Relaxed structures: amorphous Si49Y30Al21 oxynitride with 18% N

A learned potential made each cell by melting and quenching, and DFT then relaxed it at 0 K.

A cell of the glass, with its volume free (Al8N11O50Si19Y11), relaxed in r2SCAN+rVV10:
99
Lattice="10.7906 0 0 0 10.7906 0 0 0 10.7906" pbc="T T T"
O 0.38 2.657 0.025
Al 2.228 2.288 0.099
N 0.316 8.494 0.121
N 8.947 4.439 0.233
N 0.655 5.475 0.221
O 8.69 1.82 0.252
O 5.369 8.216 0.303
Si 10.215 1.228 0.518
O 6.519 3.13 0.815
Al 6.994 8.555 0.781
O 1.826 0.791 0.992
Si 8.069 3.165 1.037
O 4.28 4.817 1.019
Y 3.733 6.973 1.066
O 7.818 6.98 1.122
O 2.8 2.893 1.76
Si 0.596 5.632 1.984
O 10.263 0.974 2.085
O 1.859 6.64 2.176
O 2.928 8.904 2.204
Si 2.466 1.352 2.393
Si 4.01 3.929 2.37
O 10.216 6.697 2.4
Y 0.744 8.578 2.404
O 7.361 9.182 2.395
N 3.893 0.543 2.729
O 8.368 3.237 2.654
O 0.433 4.239 2.732
N 5.113 2.999 3.21
Si 3.659 9.764 3.336
O 5.755 5.99 3.415
Y 8.507 7.478 3.384
O 6.562 0.655 3.474
O 3.355 4.95 3.467
Y 10.258 2.542 3.648
Si 5.069 1.395 3.681
O 1.608 1.598 3.739
O 5.135 9.172 3.671
Si 6.608 9.845 3.672
Y 6.85 4.064 4.13
O 10.117 8.854 4.11
Si 4.395 5.914 4.298
O 8.225 5.836 4.707
O 3.619 7.229 4.722
O 2.847 9.756 4.803
O 7.421 9.2 4.952
N 4.638 0.999 5.253
O 9.993 1.106 5.372
O 8.937 3.643 5.664
O 4.868 5.154 5.671
Y 2.451 1.307 5.767
Al 3.787 8.56 5.799
Y 9.5 9.817 5.943
Si 8.891 5.239 6.023
O 6.552 2.769 6.099
Si 5.129 2.014 6.474
O 0.693 3.01 6.462
O 5.361 8.903 6.483
O 8.503 7.761 6.616
N 3.745 2.959 6.742
O 10.289 5.808 6.657
Si 10.491 1.728 6.814
Si 6.997 8.69 6.773
Si 3.956 4.585 6.959
O 0.752 0.531 7.289
Al 7.862 3.133 7.282
Al 0.797 4.609 7.319
O 7.815 5.057 7.286
N 2.487 5.383 7.347
O 2.948 8.204 7.336
O 7.574 10.097 7.387
O 9.161 1.912 7.723
O 5.303 1.129 7.856
Al 9.822 7.306 7.859
O 5.035 5.071 8.134
O 6.543 7.639 8.077
Al 6.57 5.916 8.214
Si 2.445 6.865 8.197
O 10.002 9.124 8.2
N 0.845 7.166 8.591
O 7.017 2.865 8.803
O 10.723 4.18 8.768
O 3.271 10.483 8.785
Y 1.247 9.713 8.93
Y 4.837 8.796 9.021
Y 7.47 0.718 9.165
Si 4.315 0.9 9.188
N 9.3 6.892 9.646
O 3.343 7.131 9.588
N 3.611 2.276 9.805
O 6.823 5.647 9.914
O 5.482 0.048 9.988
Y 5.345 3.789 10.021
Al 9.553 9.124 10.025
O 10.328 0.108 10.137
Si 0.212 6.95 10.181
Si 10.514 4.195 10.35
O 7.919 9.517 10.431
Si 8.234 5.992 10.66

A cell of the glass, with its volume free (Al8N11O50Si19Y11), relaxed in r2SCAN+rVV10:
99
Lattice="10.7499 0 0 0 10.7499 0 0 0 10.7499" pbc="T T T"
O 5.314 2.67 0.007
O 7.945 4.165 0.031
O 5.792 10.735 0.055
O 0.922 0.279 0.224
Y 5.73 4.924 0.224
O 2.332 3.392 0.447
O 3.525 5.726 0.668
Si 8.393 7.5 0.66
Si 5.178 1.253 0.771
O 10.334 3.275 0.764
N 6.837 6.806 0.918
O 3.529 1.046 1.004
Si 8.913 3.795 1.283
O 4.339 8.134 1.522
Al 2.647 4.547 1.701
Si 0.661 10.743 1.874
O 8.194 2.48 1.955
Si 5.885 7.602 2.012
O 9.115 7.828 2.121
O 1.13 5.261 2.177
O 9.903 10.342 2.183
O 6.545 9.069 2.29
N 5.804 1.27 2.381
O 1.097 1.443 2.491
O 6.175 4.133 2.509
O 9.297 4.74 2.544
N 1.863 9.695 2.539
Si 6.83 2.594 2.827
Al 3.456 8.842 2.965
Y 0.377 3.309 3.095
O 2.998 3.593 3.134
Si 6.216 10.436 3.159
Y 10.549 6.505 3.264
O 5.455 6.595 3.259
Y 3.199 1.347 3.355
Al 9.017 9.234 3.363
O 4.641 10.077 3.655
Si 6.058 5.176 3.879
N 7.643 10.475 4.07
Si 1.417 9.431 4.233
O 7.556 5.482 4.436
N 10.605 8.77 4.426
N 7.138 2.536 4.459
O 8.079 8.015 4.646
N 2.679 8.267 4.57
O 10.02 1.383 4.836
O 1.484 5.814 4.81
Al 8.293 1.214 4.914
N 1.876 0.136 5.006
O 1.347 2.738 5.025
N 5.196 4.413 5.072
O 4.469 1.844 5.24
Si 5.786 2.865 5.439
Y 2.979 4.199 5.383
Si 0.755 1.291 5.503
Si 8.067 6.601 5.469
Si 2.258 7.008 5.657
O 9.655 6.4 5.812
Al 10.398 8.051 6.101
O 3.531 6.251 6.33
Y 7.371 9.302 6.343
Y 3.92 10.446 6.409
O 7.872 0.797 6.555
O 5.307 8.837 6.614
O 7.2 6.881 6.799
O 6.271 2.748 6.994
N 1.197 7.474 6.959
O 0.72 1.171 7.157
O 9.393 8.803 7.339
O 2.728 3.022 7.376
Y 5.153 6.881 7.668
Si 6.96 1.23 7.849
O 2.567 9.643 7.774
O 5.356 0.775 7.976
Si 1.607 2.129 8.143
Si 1.881 8.317 8.335
O 9.1 4.558 8.367
Y 4.635 2.889 8.588
Y 10.237 6.338 8.59
O 7.537 10.463 8.612
O 7.698 2.251 8.946
O 6.419 4.613 8.899
O 0.493 2.822 9.013
Si 7.872 3.888 9.096
O 4.018 4.956 9.103
O 2.65 1.336 9.198
N 3.035 7.36 9.236
Y 9.765 9.973 9.173
O 0.532 8.497 9.265
O 5.583 8.289 9.544
O 1.266 5.354 9.715
Si 2.851 5.801 9.854
Al 6.697 9.599 9.896
Al 0.853 3.725 10.42
Al 4.051 8.384 10.413
O 3.087 9.752 10.401
O 9.347 6.605 10.489
Si 2.518 0.441 10.565
O 8.243 8.956 10.556

A cell of the glass, with its volume free (Al8N11O51Si18Y13), relaxed in r2SCAN+rVV10:
101
Lattice="10.845 0 0 0 10.845 0 0 0 10.845" pbc="T T T"
N 10.173 2.844 0.047
Y 8.422 4.438 0.002
N 5.951 0.749 0.101
N 10.341 8.576 0.088
O 8.562 0.072 0.168
Si 2.043 0.855 0.333
O 7.818 6.585 0.279
Si 8.904 9.354 0.383
Al 2.965 3.661 0.589
O 3.169 6.807 0.602
Si 4.491 1.049 0.747
N 3.274 10.562 0.841
Y 0.976 7.097 1.531
O 1.161 1.422 1.559
Si 10.6 2.28 1.619
Y 7.304 1.48 1.681
O 7.126 3.714 1.673
O 5.584 5.875 1.69
O 4.612 8.555 1.695
Si 4.372 6.929 1.76
Al 8.411 6.856 1.933
O 8.353 8.723 1.936
O 9.974 6.154 1.957
O 9.533 1.154 2.2
O 4.908 1.687 2.246
Si 3.368 9.547 2.237
O 3.162 3.862 2.252
O 1.933 8.851 2.457
O 10.613 3.428 2.731
Si 6.485 4.861 2.661
O 6.816 10.669 3.053
Al 4.223 2.99 3.249
O 3.71 6.72 3.185
N 7.744 5.794 3.294
Si 7.736 9.409 3.392
O 3.791 10.279 3.616
O 5.537 4.122 3.748
O 1.184 6.27 3.673
Al 9.552 0.775 3.913
Y 10.206 5.016 4.011
O 6.927 8.269 4.124
O 9.026 9.947 4.233
O 8.24 1.922 4.32
Si 2.647 6.529 4.38
O 0.376 0.819 4.477
Y 5.408 0.435 4.748
O 4.188 2.235 4.849
Al 7.45 6.749 4.817
Y 2.07 10.053 5.141
O 3.143 5.324 5.296
O 2.621 7.877 5.295
O 0.776 3.189 5.66
O 8.951 7.064 5.682
Si 8.453 2.554 5.83
O 8.942 4.124 5.818
Si 0.352 1.615 5.924
O 6.306 6.034 5.949
Y 4.699 4.1 5.994
O 0.46 9.104 6.146
O 6.681 10.034 6.331
O 6.935 2.533 6.495
Y 9.269 9.19 6.544
O 4.104 10.367 6.471
N 9.617 1.49 6.558
O 1.561 0.884 6.737
O 0.606 5.449 6.855
Si 1.232 3.963 7.056
Y 1.558 7.42 7.206
O 5.058 7.972 7.243
Si 5.375 9.593 7.171
O 2.826 3.726 7.296
Si 5.987 6.634 7.442
Y 9.228 5.744 7.505
O 5.123 5.318 7.989
Al 6.753 2.301 8.238
O 10.341 7.581 8.218
O 4.959 2.702 8.299
Y 2.742 1.798 8.362
N 0.642 3.095 8.433
N 7.373 6.913 8.354
O 9.915 9.975 8.594
O 7.678 0.922 8.682
O 3.014 6.839 8.733
O 5.425 9.981 8.778
Y 9.973 1.238 8.982
Si 5.379 4.131 9.124
O 1.572 8.866 9.118
N 7.014 3.804 9.305
Si 10.795 8.775 9.293
O 9.994 5.067 9.483
O 1.243 0.641 9.805
Y 3.751 8.661 9.848
Al 6.886 10.645 9.783
Si 0.298 3.949 9.889
Si 7.004 7.382 9.926
Al 2.968 5.73 9.994
O 5.437 7.382 10.198
O 7.576 8.938 10.213
O 4.271 4.505 10.281
N 1.621 4.694 10.666
N 3.284 2.001 10.76

A cell of the glass, with its volume free (Al8N11O50Si19Y11), relaxed in r2SCAN+rVV10:
99
Lattice="10.8382 0 0 0 10.8382 0 0 0 10.8382" pbc="T T T"
O 7.23 5.639 0.03
O 5.415 8.706 0.081
Al 7.125 9.733 0.073
O 8.85 10.253 0.054
O 7.954 3.413 0.329
Y 3.817 3.944 0.471
O 9.728 5.45 0.532
Si 0.333 4.706 0.561
Al 3.807 9.222 0.612
N 0.539 8.243 0.736
O 1.409 1.086 0.802
O 3.191 7.572 0.757
Si 8.319 4.832 1.103
O 1.573 5.63 1.073
Y 5.54 6.74 1.261
Si 1.712 7.288 1.45
O 0.157 3.387 1.476
O 6.672 10.324 1.674
Si 1.255 2.257 1.905
Y 10.449 9.898 1.936
O 5.042 4.766 1.992
N 2.72 2.936 2.329
N 3.943 9.729 2.349
N 7.982 4.961 2.706
Si 5.597 9.723 2.712
O 6.004 8.169 3.042
O 8.994 0.472 3.089
O 0.423 1.547 3.132
N 1.943 7.636 3.149
O 10.48 6.039 3.228
O 1.597 10.294 3.337
Si 2.837 9.13 3.541
Y 6.049 4.145 3.808
Si 9.27 5.119 3.836
O 10.315 8.672 3.771
Si 3.287 2.85 3.892
Si 0.382 7.337 3.926
Al 9.551 1.926 4.036
O 4.818 2.291 4.078
O 5.932 10.56 4.123
Al 7.688 0.119 4.204
O 9.753 3.635 4.232
Si 1.105 0.61 4.41
O 2.431 1.637 4.777
O 6.05 6.175 4.794
O 3.332 4.18 4.853
O 7.963 1.691 5.008
N 3.569 9.249 5.106
O 8.68 5.838 5.197
O 10.625 1.247 5.331
O 7.973 9.641 5.315
O 0.59 6.788 5.44
Y 6.1 8.372 5.395
Y 4.688 0.776 5.828
O 1.199 10.428 5.777
Si 7.188 5.718 5.876
O 6.89 4.133 6.006
Si 2.486 9.53 6.423
Y 9.747 10.067 6.469
Al 3.414 4.311 6.602
Y 1.549 1.892 6.927
Si 0.338 7.349 6.938
Y 8.16 2.651 7.029
O 7.091 6.828 7.041
O 9.683 8.063 7.043
O 3.761 2.65 7.163
O 3.13 10.833 7.231
O 1.773 4.268 7.309
N 1.647 8.37 7.278
O 6.061 9.651 7.382
N 6.101 1.543 7.524
O 4.366 5.382 7.548
O 10.364 2.696 7.735
Si 6.791 0.145 8.125
N 8.474 0.309 8.128
N 0.013 6.272 8.223
Al 4.847 2.354 8.602
O 8.016 4.446 8.624
Si 1.179 5.151 8.562
Y 8.618 6.779 8.627
O 4.388 7.821 8.57
Si 4.028 6.278 8.848
O 1.383 1.6 9.028
Al 5.755 8.788 9.039
O 10.739 10.105 8.977
O 2.411 6.09 9.157
Si 0.049 2.551 9.267
Si 9.466 0.107 9.53
Y 1.399 8.548 9.517
O 7.423 8.335 9.617
O 6.218 10.621 9.629
O 5.72 3.491 9.683
N 0.7 4.057 9.845
Si 7.141 4.17 9.94
O 3.776 2.033 10.021
O 9.86 1.629 10.095
Al 2.454 0.907 10.237
O 2.908 10.068 10.229
O 4.654 5.765 10.252

A cell of the glass, with its volume free (Al8N11O50Si19Y11), relaxed in r2SCAN+rVV10:
99
Lattice="10.8883 0 0 0 10.8883 0 0 0 10.8883" pbc="T T T"
Si 9.828 10.274 0.133
O 8.353 5.182 0.237
N 4.328 3.385 0.514
Si 4.785 1.73 0.722
Al 4.463 5.262 0.706
N 6.388 1.231 0.778
O 10.774 5.947 0.757
N 6.037 6.333 1.014
O 4.637 8.534 1.023
O 0.492 2.032 1.227
N 2.02 7.56 1.425
O 8.847 2.073 1.522
Si 7.356 5.333 1.505
O 10.085 10.642 1.721
Si 7.278 2.226 1.911
Si 5.814 7.799 1.942
Y 2.287 3.11 2.002
Si 0.691 6.696 1.961
O 3.928 1.383 2.135
Si 10.166 1.352 2.068
N 6.851 3.838 2.057
O 7.155 8.63 2.143
O 3.675 5.216 2.293
Al 3.389 8.351 2.335
O 1.185 5.253 2.741
O 8.065 6.012 2.859
O 2.934 9.884 2.932
O 10.776 7.499 3.112
O 4.868 7.702 3.3
Si 3.426 0.416 3.414
Y 8.743 8.11 3.422
O 7.109 1.719 3.466
Si 2.628 5.52 3.469
O 10.399 1.604 3.645
O 2.04 1.299 3.723
Y 7.326 4.349 4.238
O 2.744 4.08 4.275
O 2.678 6.875 4.301
Si 0.648 0.865 4.557
N 4.562 0.502 4.652
Al 5.914 1.663 4.691
O 0.368 10.198 4.677
O 5.276 3.34 4.811
Y 1.241 8.349 5.276
O 6.4 5.935 5.443
O 8.758 3.296 5.546
Si 3.851 3.814 5.473
O 8.35 8.359 5.531
Y 4.599 7.376 5.63
O 3.236 9.325 5.626
O 0.73 1.541 6.029
Si 4.403 10.354 6.003
O 5.707 9.36 6.141
O 6.808 1.646 6.25
O 8.918 0.353 6.302
O 3.959 5.183 6.304
O 10.641 7.045 6.255
Si 8.485 1.927 6.411
O 3.305 2.6 6.368
Si 9.207 7.636 6.709
Si 6.764 5.793 7.04
O 8.387 6.175 7.048
Al 1.696 2.571 7.112
O 2.753 7.398 7.144
O 1.071 4.21 7.306
O 1.194 9.501 7.442
Y 7.356 9.947 7.422
O 4.345 0.254 7.465
O 6.691 4.299 7.639
Y 9.819 4.415 7.575
Y 10.646 0.229 7.757
O 9.29 2.315 7.777
O 5.896 6.953 7.778
Y 5.563 2.429 7.973
N 9.244 8.702 8.045
Y 2.701 5.451 8.186
Si 2.174 8.5 8.214
O 1.215 1.769 8.592
O 3.745 3.544 8.675
O 7.061 1.204 8.947
O 9.88 6.082 9.241
O 1.221 7.475 9.205
Al 4.254 10.511 9.19
Al 10.285 7.823 9.293
N 3.256 8.979 9.41
N 5.964 9.875 9.55
Y 5.393 7.688 9.826
O 10.272 3.702 9.988
O 10.563 0.513 10.078
N 4.001 1.224 10.141
Si 3.375 2.842 10.06
Al 0.431 2.223 10.196
N 3.656 6.16 10.181
Si 6.883 0.233 10.265
O 1.904 3.227 10.613
Si 9.859 5.153 10.583
Al 2.542 7.573 10.582
O 8.269 10.438 10.715
O 10.285 8.764 10.759

A cell of the glass, with its volume free (Al8N11O50Si19Y11), relaxed in r2SCAN+rVV10:
99
Lattice="10.6864 0 0 0 10.6864 0 0 0 10.6864" pbc="T T T"
N 8.19 1.358 0.099
Y 9.852 10.412 0.138
Si 6.846 8.464 0.171
N 5.521 9.465 0.204
Si 0.961 7.458 0.253
N 5.289 1.529 0.591
O 3.168 10.491 0.638
O 6.943 6.918 0.754
Si 1.996 0.97 0.901
O 10.506 8.392 0.945
Si 6.888 1.858 1.073
O 8.028 9.143 1.139
Si 4.766 10.654 1.143
O 7.034 3.543 1.197
O 9.243 4.964 1.175
Si 3.713 6.694 1.203
O 4.293 5.151 1.405
N 2.08 6.963 1.377
O 2.757 2.246 1.53
Y 8.966 7.102 1.865
O 0.89 0.326 1.983
Al 3.627 3.666 2.121
Si 8.272 4.132 2.156
O 6.989 1.264 2.61
O 4.252 7.488 2.586
N 4.809 10.288 2.838
O 9.002 2.995 2.964
O 2.245 4.369 2.992
O 7.479 5.206 3.095
Y 7.194 9.714 3.257
Si 0.278 0.736 3.424
O 4.901 3.422 3.353
O 9.375 0.462 3.451
Si 4.387 8.81 3.568
O 0.702 2.235 3.82
Y 2.033 6.569 3.759
O 10.662 7.203 3.752
O 8.277 7.916 3.831
Al 8.166 1.744 3.934
Al 6.284 4.316 4.014
Si 1.6 3.503 4.213
Y 5.176 1.434 4.508
O 5.688 8.512 4.522
O 3.116 8.658 4.626
O 0.914 10.451 4.559
O 7.084 2.909 4.773
Si 9.478 7.462 4.827
O 0.795 4.691 4.949
O 7.235 0.335 5.024
O 2.862 2.967 5.086
O 3.42 5.886 5.328
O 5.766 5.036 5.543
O 9.213 6.132 5.694
O 9.765 8.861 5.729
O 3.625 0.532 5.837
Al 3.999 4.27 5.787
Si 0.185 10.098 5.948
Al 10.203 4.778 6.101
O 9.425 3.182 6.198
Y 5.078 7.136 6.17
Al 3.037 9.63 6.192
O 9.759 0.571 6.425
O 4.964 2.724 6.356
Al 3.183 2.003 6.833
O 7.303 7.668 6.84
Y 6.906 3.662 6.933
Y 7.906 9.816 6.877
N 1.392 9.724 7.041
Si 10.179 2.041 7.143
O 3.12 3.936 7.319
O 4.086 8.749 7.322
N 1.128 1.967 7.389
O 0.504 7.414 7.573
O 0.082 4.9 7.765
O 7.293 0.535 8.237
O 5.783 6.143 8.215
Si 7.263 6.881 8.266
Si 0.633 8.879 8.295
O 9.234 2.308 8.519
Si 0.828 6.149 8.5
N 3.42 1.479 8.681
O 2.447 5.931 8.677
O 9.916 9.539 8.745
Si 2.86 4.366 8.841
O 8.14 5.585 8.76
Si 1.759 1.855 8.98
N 6.539 2.963 9.062
Si 7.733 1.743 9.201
O 7.311 8.202 9.278
O 1.616 3.516 9.514
Y 3.827 8.998 9.473
Al 4.834 2.264 9.579
O 4.157 3.993 9.736
O 1.567 8.556 9.675
Y 9.792 4.341 9.81
N 0.178 6.256 10.035
N 0.99 1.041 10.241
Y 5.921 5.18 10.336
O 4.343 7.061 10.448
